Relaxed structures from a DFT study of C at the (11-23)[1-100] symmetric tilt grain boundary in hcp Ru

They can include metastable forms and reference structures, such as a clean host or a free molecule. Learned potentials proposed many of the starting structures, and made any amorphous part.

A periodic cell (CRu156), relaxed in r2SCAN with the first 21 atoms held:
157
Lattice="7.0255 -5.8839 0 7.0255 5.8839 0 0 0 26.038" pbc="T T T"
Ru 4.684 -3.165 0
Ru 9.367 -3.165 0
Ru 7.025 2.719 0
Ru 1.209 0.243 0.578
Ru 5.892 0.243 0.578
Ru 10.576 0.243 0.578
Ru 6.915 -2.147 1.208
Ru 4.573 3.737 1.208
Ru 9.257 3.737 1.208
Ru 6.079 -4.632 1.687
Ru 3.737 1.252 1.687
Ru 8.42 1.252 1.687
Ru 7.972 -4.632 24.351
Ru 5.631 1.252 24.351
Ru 10.314 1.252 24.351
Ru 7.135 -2.147 24.83
Ru 4.794 3.737 24.83
Ru 9.478 3.737 24.83
Ru 3.475 0.243 25.46
Ru 8.159 0.243 25.46
Ru 12.842 0.243 25.46
Ru 4.515 -1.291 2.028
Ru 9.199 -1.292 2.029
Ru 6.857 4.591 2.029
Ru 8.399 -3.758 2.555
Ru 6.057 2.126 2.555
Ru 10.741 2.126 2.554
Ru 2.164 -0.331 3.075
Ru 6.847 -0.331 3.075
Ru 11.53 -0.332 3.075
Ru 6.058 -2.785 3.588
Ru 3.716 3.097 3.591
Ru 8.399 3.098 3.588
Ru 6.856 -5.277 4.073
Ru 4.515 0.607 4.074
Ru 9.199 0.607 4.072
Ru 3.72 -1.874 4.53
Ru 8.406 -1.875 4.533
Ru 6.063 4.012 4.53
Ru 2.156 1.54 5.026
Ru 6.841 1.541 5.028
Ru 11.525 1.543 5.022
Ru 1.38 -0.93 5.522
Ru 6.067 -0.93 5.521
Ru 10.75 -0.931 5.521
Ru 6.848 -3.405 6.006
Ru 4.509 2.475 6.011
Ru 9.191 2.48 6.006
Ru 3.713 -0.003 6.501
Ru 8.399 -0.004 6.499
Ru 13.083 -0.004 6.5
Ru 4.504 -2.475 6.977
Ru 9.19 -2.481 6.989
Ru 6.844 3.394 6.99
Ru 1.376 0.929 7.475
Ru 6.062 0.925 7.473
Ru 10.747 0.928 7.471
Ru 2.145 -1.543 7.972
Ru 6.839 -1.547 7.971
Ru 11.52 -1.543 7.978
Ru 6.054 -4.014 8.453
Ru 3.717 1.869 8.463
Ru 8.398 1.863 8.463
Ru 4.506 -0.608 8.929
Ru 9.196 -0.602 8.924
Ru 6.848 5.279 8.93
Ru 3.701 -3.097 9.385
Ru 8.402 -3.09 9.411
Ru 6.053 2.786 9.422
Ru 2.156 0.33 9.916
Ru 6.838 0.319 9.918
Ru 11.519 0.32 9.916
Ru 6.039 -2.113 10.428
Ru 10.74 -2.13 10.458
Ru 8.388 3.74 10.45
Ru 6.882 -4.612 10.918
Ru 4.517 1.281 10.968
Ru 9.19 1.268 10.955
Ru 8.388 -1.262 11.341
Ru 3.683 -1.229 11.33
Ru 6.062 4.62 11.318
Ru 9.279 -3.754 11.81
Ru 4.479 -3.702 11.768
Ru 6.912 2.121 11.806
Ru 1.245 -0.327 12.382
Ru 5.915 -0.274 12.415
Ru 10.576 -0.296 12.381
C 6.157 -4.486 12.805
Ru 9.372 3.11 13.022
Ru 7.064 -2.733 13.073
Ru 4.723 3.1 13.063
Ru 3.476 -0.269 13.626
Ru 8.196 -0.181 13.599
Ru 12.793 -0.363 13.703
Ru 9.499 -3.727 14.227
Ru 7.145 2.155 14.241
Ru 4.789 -3.773 14.257
Ru 5.645 -1.237 14.721
Ru 10.357 -1.235 14.698
Ru 7.998 4.63 14.715
Ru 7.206 -4.596 15.094
Ru 4.854 1.276 15.074
Ru 9.547 1.307 15.114
Ru 3.325 -2.118 15.592
Ru 8.008 -2.121 15.585
Ru 5.66 3.716 15.637
Ru 2.523 0.333 16.111
Ru 7.212 0.331 16.104
Ru 11.891 0.322 16.149
Ru 5.652 -3.089 16.629
Ru 10.341 -3.096 16.624
Ru 8 2.795 16.638
Ru 4.856 -0.61 17.112
Ru 9.543 -0.607 17.104
Ru 7.2 5.272 17.115
Ru 7.987 -4.011 17.564
Ru 5.649 1.866 17.583
Ru 10.334 1.875 17.587
Ru 2.529 -1.537 18.068
Ru 7.213 -1.544 18.064
Ru 11.891 -1.545 18.083
Ru 3.3 0.928 18.557
Ru 7.986 0.923 18.559
Ru 12.671 0.925 18.57
Ru 9.541 -2.48 19.048
Ru 4.863 -2.479 19.054
Ru 7.202 3.4 19.055
Ru 0.967 0.001 19.54
Ru 5.652 -0.001 19.542
Ru 10.332 0.001 19.541
Ru 7.203 -3.406 20.027
Ru 4.858 2.475 20.033
Ru 9.542 2.479 20.03
Ru 3.301 -0.927 20.519
Ru 7.984 -0.927 20.517
Ru 12.668 -0.926 20.521
Ru 2.526 1.545 21.013
Ru 7.209 1.545 21.015
Ru 11.893 1.544 21.016
Ru 5.646 -1.873 21.507
Ru 10.329 -1.873 21.506
Ru 7.989 4.011 21.507
Ru 7.194 -5.275 21.965
Ru 4.852 0.608 21.967
Ru 9.536 0.608 21.965
Ru 7.993 -2.785 22.449
Ru 5.652 3.098 22.45
Ru 10.335 3.1 22.45
Ru 2.521 -0.331 22.963
Ru 7.205 -0.332 22.963
Ru 11.888 -0.333 22.962
Ru 5.652 -3.757 23.484
Ru 3.311 2.126 23.483
Ru 7.994 2.127 23.484
Ru 4.854 -1.291 24.014
Ru 9.536 -1.292 24.013
Ru 7.195 4.592 24.013

A periodic cell (CRu156), relaxed in r2SCAN with the first 21 atoms held:
157
Lattice="7.0255 -5.8839 0 7.0255 5.8839 0 0 0 26.038" pbc="T T T"
Ru 4.684 -3.165 0
Ru 9.367 -3.165 0
Ru 7.025 2.719 0
Ru 1.209 0.243 0.578
Ru 5.892 0.243 0.578
Ru 10.576 0.243 0.578
Ru 6.915 -2.147 1.208
Ru 4.573 3.737 1.208
Ru 9.257 3.737 1.208
Ru 6.079 -4.632 1.687
Ru 3.737 1.252 1.687
Ru 8.42 1.252 1.687
Ru 7.972 -4.632 24.351
Ru 5.631 1.252 24.351
Ru 10.314 1.252 24.351
Ru 7.135 -2.147 24.83
Ru 4.794 3.737 24.83
Ru 9.478 3.737 24.83
Ru 3.475 0.243 25.46
Ru 8.159 0.243 25.46
Ru 12.842 0.243 25.46
Ru 4.515 -1.289 2.028
Ru 9.198 -1.289 2.028
Ru 6.857 4.594 2.028
Ru 8.4 -3.754 2.555
Ru 6.058 2.13 2.555
Ru 10.741 2.13 2.555
Ru 2.163 -0.328 3.077
Ru 6.847 -0.327 3.076
Ru 11.53 -0.328 3.076
Ru 6.058 -2.78 3.589
Ru 3.716 3.102 3.59
Ru 8.398 3.103 3.589
Ru 6.856 -5.27 4.075
Ru 4.514 0.614 4.075
Ru 9.198 0.614 4.073
Ru 3.721 -1.867 4.531
Ru 8.406 -1.867 4.533
Ru 6.062 4.018 4.531
Ru 2.156 1.55 5.027
Ru 6.84 1.55 5.028
Ru 11.524 1.552 5.024
Ru 1.381 -0.921 5.524
Ru 6.067 -0.919 5.521
Ru 10.75 -0.92 5.522
Ru 6.848 -3.397 6.007
Ru 4.508 2.487 6.012
Ru 9.19 2.49 6.008
Ru 3.714 0.009 6.503
Ru 8.398 0.008 6.5
Ru 13.083 0.008 6.5
Ru 4.5 -2.463 6.984
Ru 9.189 -2.467 6.987
Ru 6.846 3.408 6.989
Ru 1.379 0.94 7.479
Ru 6.063 0.935 7.477
Ru 10.745 0.941 7.477
Ru 2.149 -1.529 7.973
Ru 6.837 -1.534 7.973
Ru 11.52 -1.525 7.977
Ru 6.05 -3.995 8.45
Ru 3.716 1.884 8.461
Ru 8.398 1.878 8.465
Ru 4.505 -0.593 8.933
Ru 9.194 -0.594 8.927
Ru 6.846 5.293 8.928
Ru 3.707 -3.082 9.404
Ru 8.399 -3.075 9.405
Ru 6.054 2.806 9.418
Ru 2.161 0.35 9.925
Ru 6.833 0.342 9.928
Ru 11.519 0.347 9.927
Ru 6.035 -2.108 10.435
Ru 8.386 3.756 10.447
Ru 10.734 -2.109 10.46
Ru 6.877 -4.585 10.932
Ru 4.505 1.302 10.948
Ru 9.193 1.295 10.96
Ru 3.705 -1.234 11.334
Ru 8.388 -1.237 11.332
Ru 6.045 4.64 11.305
Ru 4.527 -3.706 11.799
Ru 9.274 -3.707 11.814
Ru 6.915 2.152 11.803
Ru 1.252 -0.289 12.408
Ru 10.559 -0.265 12.401
Ru 5.889 -0.22 12.436
C 6.861 -4.762 12.983
Ru 7.011 -2.731 13.012
Ru 9.329 3.114 12.992
Ru 4.719 3.096 13.057
Ru 3.477 -0.307 13.637
Ru 8.16 -0.253 13.626
Ru 12.743 -0.383 13.701
Ru 4.777 -3.758 14.222
Ru 9.524 -3.751 14.227
Ru 7.137 2.117 14.242
Ru 5.648 -1.264 14.713
Ru 10.35 -1.26 14.702
Ru 7.995 4.602 14.739
Ru 7.183 -4.628 15.069
Ru 4.849 1.251 15.071
Ru 9.543 1.271 15.09
Ru 3.315 -2.147 15.58
Ru 8.004 -2.146 15.595
Ru 5.657 3.706 15.62
Ru 2.522 0.315 16.115
Ru 7.21 0.307 16.118
Ru 11.882 0.315 16.135
Ru 5.656 -3.113 16.62
Ru 3.312 2.771 16.631
Ru 7.993 2.772 16.629
Ru 4.851 -0.626 17.111
Ru 9.541 -0.622 17.101
Ru 7.199 5.264 17.111
Ru 7.994 -4.021 17.581
Ru 5.646 1.846 17.58
Ru 10.329 1.857 17.578
Ru 2.526 -1.553 18.065
Ru 7.208 -1.563 18.065
Ru 11.894 -1.56 18.075
Ru 3.301 0.915 18.559
Ru 7.985 0.908 18.562
Ru 12.668 0.913 18.564
Ru 4.859 -2.492 19.049
Ru 9.543 -2.49 19.052
Ru 7.2 3.384 19.052
Ru 0.965 -0.013 19.538
Ru 5.65 -0.015 19.54
Ru 10.332 -0.012 19.537
Ru 7.2 -3.418 20.029
Ru 4.857 2.467 20.032
Ru 9.54 2.467 20.027
Ru 3.3 -0.938 20.518
Ru 7.983 -0.938 20.517
Ru 12.669 -0.938 20.518
Ru 2.525 1.535 21.013
Ru 7.208 1.534 21.012
Ru 11.891 1.533 21.012
Ru 5.645 -1.882 21.504
Ru 10.329 -1.881 21.506
Ru 7.988 4.004 21.507
Ru 7.194 -5.283 21.965
Ru 4.852 0.601 21.966
Ru 9.535 0.601 21.965
Ru 7.992 -2.791 22.449
Ru 5.651 3.093 22.449
Ru 10.334 3.094 22.449
Ru 2.52 -0.336 22.962
Ru 7.204 -0.337 22.962
Ru 11.887 -0.336 22.962
Ru 5.652 -3.761 23.483
Ru 3.311 2.123 23.483
Ru 7.994 2.123 23.483
Ru 4.853 -1.295 24.012
Ru 9.536 -1.294 24.012
Ru 7.194 4.589 24.012

A periodic cell (CRu156), relaxed in r2SCAN with the first 21 atoms held:
157
Lattice="7.0255 -5.8839 0 7.0255 5.8839 0 0 0 26.038" pbc="T T T"
Ru 4.684 -3.165 0
Ru 9.367 -3.165 0
Ru 7.025 2.719 0
Ru 1.209 0.243 0.578
Ru 5.892 0.243 0.578
Ru 10.576 0.243 0.578
Ru 6.915 -2.147 1.208
Ru 4.573 3.737 1.208
Ru 9.257 3.737 1.208
Ru 6.079 -4.632 1.687
Ru 3.737 1.252 1.687
Ru 8.42 1.252 1.687
Ru 7.972 -4.632 24.351
Ru 5.631 1.252 24.351
Ru 10.314 1.252 24.351
Ru 7.135 -2.147 24.83
Ru 4.794 3.737 24.83
Ru 9.478 3.737 24.83
Ru 3.475 0.243 25.46
Ru 8.159 0.243 25.46
Ru 12.842 0.243 25.46
Ru 4.516 -1.281 2.028
Ru 9.199 -1.28 2.027
Ru 6.858 4.601 2.026
Ru 8.405 -3.742 2.554
Ru 6.063 2.141 2.555
Ru 10.747 2.141 2.555
Ru 2.168 -0.316 3.076
Ru 6.851 -0.315 3.076
Ru 11.534 -0.315 3.076
Ru 6.065 -2.766 3.593
Ru 3.723 3.118 3.588
Ru 8.406 3.117 3.591
Ru 6.864 -5.247 4.077
Ru 4.523 0.632 4.077
Ru 9.206 0.635 4.075
Ru 3.731 -1.848 4.532
Ru 8.414 -1.845 4.533
Ru 6.075 4.042 4.53
Ru 2.168 1.576 5.023
Ru 6.849 1.575 5.027
Ru 11.533 1.578 5.026
Ru 1.396 -0.886 5.521
Ru 6.078 -0.894 5.526
Ru 10.763 -0.89 5.523
Ru 6.858 -3.365 6.016
Ru 4.527 2.516 6.003
Ru 9.204 2.52 6.016
Ru 3.734 0.045 6.5
Ru 8.413 0.045 6.504
Ru 13.094 0.039 6.503
Ru 4.516 -2.433 6.99
Ru 9.195 -2.425 6.984
Ru 6.868 3.45 6.981
Ru 1.397 0.977 7.477
Ru 6.087 0.973 7.499
Ru 10.764 0.974 7.484
Ru 2.174 -1.487 7.967
Ru 6.858 -1.478 7.977
Ru 11.536 -1.484 7.971
Ru 3.728 1.935 8.412
Ru 6.076 -3.94 8.476
Ru 8.415 1.928 8.476
Ru 9.199 -0.551 8.938
Ru 6.87 5.336 8.932
Ru 4.529 -0.556 8.954
Ru 3.722 -3.027 9.418
Ru 8.411 -3.036 9.413
Ru 6.085 2.866 9.386
Ru 2.198 0.414 9.935
Ru 11.542 0.402 9.93
Ru 6.858 0.407 9.996
Ru 10.735 -2.058 10.449
Ru 8.461 3.849 10.436
Ru 6.103 -2.088 10.452
Ru 4.51 1.415 10.824
Ru 6.881 -4.566 10.926
Ru 9.222 1.358 10.959
Ru 8.464 -1.22 11.339
Ru 6.044 4.71 11.336
Ru 3.789 -1.188 11.393
Ru 4.57 -3.672 11.841
Ru 9.292 -3.684 11.81
Ru 6.975 2.334 11.791
Ru 10.602 -0.192 12.434
Ru 1.2 -0.206 12.458
C 5.44 -1.746 12.561
Ru 5.653 0.332 12.727
Ru 7.055 -2.901 13.027
Ru 4.687 3.037 12.978
Ru 9.268 3.129 12.971
Ru 8.032 -0.36 13.599
Ru 12.814 -0.381 13.691
Ru 3.327 -0.375 13.787
Ru 9.486 -3.816 14.239
Ru 7.14 2.069 14.236
Ru 4.784 -3.865 14.269
Ru 5.619 -1.37 14.645
Ru 10.33 -1.316 14.679
Ru 7.974 4.579 14.74
Ru 9.496 1.174 15.024
Ru 7.183 -4.683 15.083
Ru 4.825 1.179 15.122
Ru 3.266 -2.231 15.598
Ru 7.973 -2.2 15.56
Ru 5.62 3.67 15.593
Ru 11.866 0.247 16.13
Ru 7.179 0.26 16.126
Ru 2.491 0.259 16.163
Ru 5.631 -3.168 16.633
Ru 3.282 2.733 16.629
Ru 7.981 2.714 16.623
Ru 4.841 -0.681 17.096
Ru 9.517 -0.667 17.09
Ru 7.168 5.207 17.118
Ru 7.964 -4.069 17.577
Ru 5.627 1.797 17.579
Ru 10.309 1.808 17.574
Ru 2.507 -1.604 18.07
Ru 7.192 -1.601 18.058
Ru 11.871 -1.611 18.071
Ru 3.29 0.875 18.568
Ru 7.969 0.87 18.557
Ru 12.649 0.871 18.565
Ru 4.842 -2.536 19.048
Ru 9.524 -2.534 19.044
Ru 7.187 3.353 19.053
Ru 0.951 -0.046 19.541
Ru 5.633 -0.049 19.538
Ru 10.316 -0.048 19.535
Ru 7.184 -3.448 20.027
Ru 4.845 2.436 20.03
Ru 9.528 2.434 20.029
Ru 3.289 -0.966 20.518
Ru 7.972 -0.966 20.514
Ru 12.657 -0.968 20.517
Ru 2.513 1.508 21.013
Ru 7.197 1.507 21.011
Ru 11.88 1.507 21.013
Ru 5.636 -1.905 21.502
Ru 10.321 -1.904 21.502
Ru 7.979 3.977 21.502
Ru 7.185 -5.303 21.968
Ru 4.844 0.579 21.968
Ru 9.527 0.577 21.966
Ru 7.985 -2.806 22.447
Ru 5.644 3.078 22.449
Ru 10.327 3.078 22.448
Ru 7.196 -0.351 22.96
Ru 2.512 -0.35 22.961
Ru 11.88 -0.349 22.962
Ru 5.651 -3.773 23.483
Ru 3.309 2.112 23.484
Ru 7.993 2.111 23.484
Ru 4.848 -1.302 24.008
Ru 9.532 -1.302 24.008
Ru 7.191 4.582 24.009

A periodic cell (CRu156), relaxed in r2SCAN with the first 21 atoms held:
157
Lattice="7.0255 -5.8839 0 7.0255 5.8839 0 0 0 26.038" pbc="T T T"
Ru 4.684 -3.165 0
Ru 9.367 -3.165 0
Ru 7.025 2.719 0
Ru 1.209 0.243 0.578
Ru 5.892 0.243 0.578
Ru 10.576 0.243 0.578
Ru 6.915 -2.147 1.208
Ru 4.573 3.737 1.208
Ru 9.257 3.737 1.208
Ru 6.079 -4.632 1.687
Ru 3.737 1.252 1.687
Ru 8.42 1.252 1.687
Ru 7.972 -4.632 24.351
Ru 5.631 1.252 24.351
Ru 10.314 1.252 24.351
Ru 7.135 -2.147 24.83
Ru 4.794 3.737 24.83
Ru 9.478 3.737 24.83
Ru 3.475 0.243 25.46
Ru 8.159 0.243 25.46
Ru 12.842 0.243 25.46
Ru 4.516 -1.283 2.026
Ru 9.199 -1.282 2.026
Ru 6.858 4.599 2.024
Ru 8.405 -3.745 2.552
Ru 6.063 2.138 2.554
Ru 10.746 2.139 2.554
Ru 2.168 -0.319 3.075
Ru 6.851 -0.318 3.076
Ru 11.534 -0.319 3.075
Ru 6.064 -2.771 3.592
Ru 3.722 3.112 3.587
Ru 8.406 3.114 3.59
Ru 6.863 -5.253 4.074
Ru 4.524 0.625 4.075
Ru 9.205 0.628 4.074
Ru 3.73 -1.854 4.531
Ru 8.415 -1.852 4.531
Ru 6.073 4.034 4.528
Ru 2.168 1.568 5.02
Ru 6.849 1.569 5.024
Ru 11.533 1.571 5.024
Ru 1.397 -0.895 5.516
Ru 6.078 -0.9 5.528
Ru 10.761 -0.897 5.518
Ru 6.86 -3.373 6.01
Ru 4.524 2.505 6
Ru 9.204 2.509 6.012
Ru 3.734 0.031 6.5
Ru 8.409 0.035 6.501
Ru 13.094 0.034 6.5
Ru 4.52 -2.444 6.989
Ru 9.192 -2.436 6.982
Ru 6.866 3.441 6.976
Ru 1.397 0.963 7.471
Ru 6.086 0.96 7.499
Ru 10.762 0.963 7.482
Ru 2.175 -1.503 7.964
Ru 6.853 -1.495 7.984
Ru 11.536 -1.497 7.961
Ru 3.724 1.926 8.409
Ru 6.078 -3.965 8.459
Ru 8.414 1.915 8.469
Ru 9.202 -0.566 8.93
Ru 6.869 5.324 8.92
Ru 4.532 -0.569 8.954
Ru 8.419 -3.055 9.41
Ru 3.728 -3.037 9.423
Ru 6.077 2.858 9.383
Ru 2.196 0.382 9.926
Ru 11.541 0.388 9.928
Ru 6.853 0.411 9.982
Ru 10.755 -2.089 10.428
Ru 8.447 3.831 10.431
Ru 6.066 -2.094 10.484
Ru 4.505 1.388 10.827
Ru 6.858 -4.591 10.921
Ru 9.212 1.353 10.954
Ru 8.475 -1.226 11.308
Ru 6.061 4.696 11.323
Ru 3.747 -1.179 11.379
Ru 4.546 -3.707 11.823
Ru 9.317 -3.725 11.798
Ru 6.967 2.341 11.808
C 6.601 -1.29 12.334
Ru 1.183 -0.214 12.459
Ru 10.556 -0.207 12.464
Ru 5.642 0.327 12.729
Ru 7.092 -3.015 13.03
Ru 4.645 3.112 12.97
Ru 9.305 3.135 12.982
Ru 8.079 -0.348 13.641
Ru 3.359 -0.358 13.732
Ru 12.817 -0.336 13.659
Ru 4.788 -3.822 14.237
Ru 9.463 -3.802 14.245
Ru 7.145 2.087 14.24
Ru 5.625 -1.323 14.701
Ru 10.318 -1.303 14.705
Ru 7.969 4.59 14.736
Ru 7.175 -4.672 15.123
Ru 4.827 1.194 15.115
Ru 9.511 1.213 15.053
Ru 3.287 -2.207 15.585
Ru 7.979 -2.188 15.602
Ru 5.628 3.686 15.583
Ru 2.492 0.274 16.147
Ru 7.182 0.271 16.13
Ru 11.865 0.264 16.133
Ru 5.63 -3.159 16.636
Ru 3.287 2.738 16.63
Ru 7.979 2.729 16.624
Ru 4.848 -0.67 17.088
Ru 9.519 -0.653 17.106
Ru 7.173 5.222 17.12
Ru 7.973 -4.056 17.593
Ru 5.63 1.821 17.586
Ru 10.31 1.816 17.572
Ru 2.513 -1.593 18.071
Ru 7.193 -1.592 18.069
Ru 11.876 -1.595 18.069
Ru 3.294 0.88 18.564
Ru 7.968 0.882 18.564
Ru 12.652 0.881 18.567
Ru 4.841 -2.527 19.051
Ru 9.53 -2.522 19.051
Ru 7.19 3.361 19.054
Ru 0.953 -0.039 19.543
Ru 5.634 -0.04 19.537
Ru 10.319 -0.039 19.538
Ru 7.187 -3.439 20.033
Ru 4.847 2.444 20.032
Ru 9.529 2.443 20.03
Ru 3.291 -0.959 20.519
Ru 7.974 -0.957 20.52
Ru 12.658 -0.958 20.521
Ru 2.516 1.514 21.013
Ru 7.198 1.516 21.015
Ru 11.882 1.513 21.013
Ru 5.638 -1.899 21.504
Ru 10.321 -1.898 21.505
Ru 7.98 3.984 21.506
Ru 7.186 -5.3 21.968
Ru 4.845 0.584 21.967
Ru 9.528 0.584 21.967
Ru 7.986 -2.803 22.448
Ru 5.644 3.082 22.45
Ru 10.329 3.082 22.449
Ru 2.514 -0.346 22.962
Ru 7.198 -0.347 22.962
Ru 11.881 -0.347 22.963
Ru 5.65 -3.769 23.485
Ru 3.309 2.114 23.484
Ru 7.993 2.114 23.485
Ru 4.849 -1.301 24.009
Ru 9.534 -1.299 24.011
Ru 7.191 4.583 24.011

A periodic cell (CRu156), relaxed in r2SCAN with the first 21 atoms held:
157
Lattice="7.0255 -5.8839 0 7.0255 5.8839 0 0 0 26.038" pbc="T T T"
Ru 4.684 -3.165 0
Ru 9.367 -3.165 0
Ru 7.025 2.719 0
Ru 1.209 0.243 0.578
Ru 5.892 0.243 0.578
Ru 10.576 0.243 0.578
Ru 6.915 -2.147 1.208
Ru 4.573 3.737 1.208
Ru 9.257 3.737 1.208
Ru 6.079 -4.632 1.687
Ru 3.737 1.252 1.687
Ru 8.42 1.252 1.687
Ru 7.972 -4.632 24.351
Ru 5.631 1.252 24.351
Ru 10.314 1.252 24.351
Ru 7.135 -2.147 24.83
Ru 4.794 3.737 24.83
Ru 9.478 3.737 24.83
Ru 3.475 0.243 25.46
Ru 8.159 0.243 25.46
Ru 12.842 0.243 25.46
Ru 4.516 -1.287 2.028
Ru 9.198 -1.285 2.025
Ru 6.857 4.598 2.026
Ru 8.401 -3.749 2.554
Ru 6.06 2.135 2.554
Ru 10.743 2.134 2.554
Ru 2.165 -0.323 3.075
Ru 6.848 -0.322 3.074
Ru 11.532 -0.321 3.073
Ru 6.06 -2.774 3.588
Ru 3.719 3.111 3.588
Ru 8.402 3.11 3.59
Ru 6.861 -5.26 4.074
Ru 4.517 0.623 4.075
Ru 9.201 0.625 4.074
Ru 3.725 -1.856 4.531
Ru 8.409 -1.855 4.529
Ru 6.068 4.027 4.53
Ru 2.16 1.564 5.023
Ru 6.845 1.565 5.024
Ru 11.528 1.562 5.021
Ru 1.389 -0.905 5.523
Ru 6.07 -0.904 5.521
Ru 10.755 -0.904 5.52
Ru 6.854 -3.381 6.007
Ru 4.513 2.504 6.006
Ru 9.196 2.499 6.01
Ru 3.72 0.027 6.496
Ru 8.404 0.024 6.496
Ru 13.087 0.027 6.499
Ru 4.508 -2.455 6.987
Ru 9.195 -2.453 6.982
Ru 6.854 3.435 6.985
Ru 10.755 0.95 7.472
Ru 1.386 0.956 7.478
Ru 6.069 0.96 7.475
Ru 2.161 -1.504 7.981
Ru 6.84 -1.506 7.966
Ru 11.526 -1.51 7.973
Ru 6.063 -3.984 8.459
Ru 3.725 1.91 8.452
Ru 8.409 1.912 8.468
Ru 4.522 -0.583 8.908
Ru 9.199 -0.571 8.926
Ru 6.866 5.314 8.934
Ru 3.719 -3.068 9.413
Ru 8.393 -3.045 9.391
Ru 6.07 2.859 9.401
Ru 2.15 0.369 9.933
Ru 6.827 0.389 9.926
Ru 11.527 0.365 9.935
Ru 6.054 -2.096 10.442
Ru 10.734 -2.069 10.452
Ru 8.388 3.775 10.453
Ru 6.841 -4.533 10.925
Ru 4.544 1.35 10.932
Ru 9.198 1.338 10.961
Ru 3.795 -1.293 11.303
Ru 8.36 -1.153 11.319
Ru 6.075 4.67 11.34
Ru 4.6 -3.724 11.821
Ru 9.207 -3.612 11.792
Ru 6.904 2.188 11.81
C 3.019 0.448 12.003
Ru 1.111 -0.183 12.508
Ru 5.909 -0.225 12.458
Ru 10.545 -0.21 12.456
Ru 6.994 -2.74 12.989
Ru 9.36 3.102 13.038
Ru 4.683 3.155 13.031
Ru 8.147 -0.318 13.651
Ru 12.764 -0.328 13.687
Ru 3.419 -0.362 13.766
Ru 4.785 -3.8 14.242
Ru 9.5 -3.779 14.248
Ru 7.137 2.09 14.233
Ru 5.634 -1.298 14.716
Ru 10.334 -1.282 14.725
Ru 7.99 4.589 14.724
Ru 7.195 -4.657 15.051
Ru 4.848 1.238 15.072
Ru 9.527 1.229 15.065
Ru 3.297 -2.218 15.635
Ru 7.992 -2.183 15.589
Ru 5.644 3.701 15.596
Ru 2.512 0.281 16.146
Ru 7.195 0.277 16.122
Ru 11.884 0.287 16.142
Ru 5.654 -3.143 16.623
Ru 3.3 2.748 16.628
Ru 7.982 2.738 16.632
Ru 4.848 -0.652 17.116
Ru 9.529 -0.646 17.114
Ru 7.19 5.239 17.107
Ru 7.976 -4.045 17.576
Ru 5.636 1.828 17.574
Ru 10.323 1.833 17.58
Ru 2.514 -1.583 18.078
Ru 7.203 -1.579 18.068
Ru 11.885 -1.584 18.07
Ru 3.296 0.889 18.568
Ru 7.976 0.89 18.563
Ru 12.662 0.892 18.569
Ru 7.191 3.371 19.05
Ru 4.854 -2.511 19.05
Ru 9.536 -2.514 19.05
Ru 0.958 -0.027 19.542
Ru 5.644 -0.03 19.541
Ru 10.326 -0.031 19.545
Ru 7.193 -3.431 20.029
Ru 9.536 2.45 20.033
Ru 4.852 2.452 20.032
Ru 3.295 -0.951 20.521
Ru 7.979 -0.95 20.519
Ru 12.662 -0.951 20.519
Ru 2.519 1.52 21.014
Ru 7.203 1.521 21.014
Ru 11.885 1.52 21.015
Ru 5.641 -1.894 21.505
Ru 10.325 -1.895 21.506
Ru 7.983 3.991 21.504
Ru 7.19 -5.294 21.968
Ru 4.848 0.59 21.968
Ru 9.531 0.588 21.968
Ru 7.989 -2.798 22.45
Ru 5.648 3.085 22.45
Ru 10.331 3.085 22.45
Ru 2.517 -0.343 22.963
Ru 7.2 -0.343 22.962
Ru 11.884 -0.343 22.963
Ru 5.652 -3.767 23.485
Ru 3.31 2.118 23.485
Ru 7.994 2.118 23.485
Ru 4.85 -1.299 24.011
Ru 9.534 -1.299 24.011
Ru 7.193 4.586 24.011
